Relaxed point defects in Zr2Al3C4 (P63/mmc)

Each is one defect in a periodic cell, named by the atoms that it adds and removes. Nearby atoms may have rearranged, and its site needn't be the most stable one. Unless it was free, the lattice is the bulk crystal's, which may come from another functional.

One interstitial He atom (Al24C32HeZr16), relaxed in r2SCAN with the lattice free:
73
Lattice="6.7063 0.0008 0.0006 3.3524 -5.8074 0.0001 -0.0019 -0.0007 -22.2524" pbc="T T T"
C 5.03 -2.932 -22.248
C 3.352 -0.027 -22.248
C 6.707 -0.026 -22.248
Zr 3.35 -1.956 -20.959
Zr 6.709 -1.956 -20.958
Zr 5.029 -4.875 -20.938
Zr 8.383 -4.871 -20.929
C 1.677 -0.994 -19.439
C 5.03 -0.993 -19.422
C 3.352 -3.903 -19.334
C 6.706 -3.903 -19.33
Al 1.677 -2.892 -18.707
Al 5.028 -2.898 -18.71
Al 3.348 -0.067 -18.692
Al 6.712 -0.066 -18.691
Al 3.352 -3.902 -16.826
Al 6.706 -3.902 -16.834
C 5.029 -2.934 -16.7
C 8.382 -2.933 -16.699
C 3.352 -0.03 -16.692
C 6.707 -0.03 -16.692
Al 5.029 -0.998 -16.597
Al 1.676 -0.999 -16.547
Al 6.712 -5.798 -14.684
Al 10.052 -5.799 -14.684
Al 5.03 -2.967 -14.703
Al 8.381 -2.974 -14.699
C 1.676 -1 -14.065
C 3.352 -3.897 -13.959
C 6.705 -3.897 -13.956
C 5.029 -1 -14.041
Zr 3.355 -1.971 -12.46
Zr 6.702 -1.97 -12.458
Zr 5.028 -4.859 -12.438
Zr 8.383 -4.862 -12.429
C 5.029 -2.931 -11.14
C 8.382 -2.932 -11.142
C 3.353 -0.029 -11.144
C 6.705 -0.028 -11.14
Zr 1.682 -0.996 -9.856
Zr 3.358 -3.894 -9.82
Zr 6.7 -3.902 -9.826
Zr 5.022 -1.001 -9.834
C 5.031 -4.866 -8.299
C 3.354 -1.964 -8.315
C 6.705 -1.964 -8.335
C 8.374 -4.871 -8.198
Al 5.074 -2.9 -7.561
Al 8.345 -2.869 -7.575
Al 3.317 -0.055 -7.575
Al 6.736 -0.091 -7.578
He 3.38 -3.878 -6.813
Al 8.366 -4.875 -5.706
C 3.351 -0.03 -5.55
C 5.043 -2.923 -5.539
C 8.376 -2.927 -5.548
C 6.705 -0.034 -5.549
Al 5.041 -4.872 -5.444
Al 3.354 -1.952 -5.397
Al 6.711 -1.96 -5.373
Al 10.027 -5.806 -3.543
Al 8.385 -2.975 -3.539
Al 5.033 -2.936 -3.521
Al 3.387 -0.001 -3.539
C 5.031 -4.87 -2.888
C 3.352 -1.96 -2.911
C 6.712 -1.958 -2.9
C 8.384 -4.866 -2.794
Zr 3.351 -3.905 -1.284
Zr 6.713 -3.903 -1.283
Zr 1.678 -0.992 -1.316
Zr 5.033 -0.987 -1.291
C 8.385 -2.93 0.001
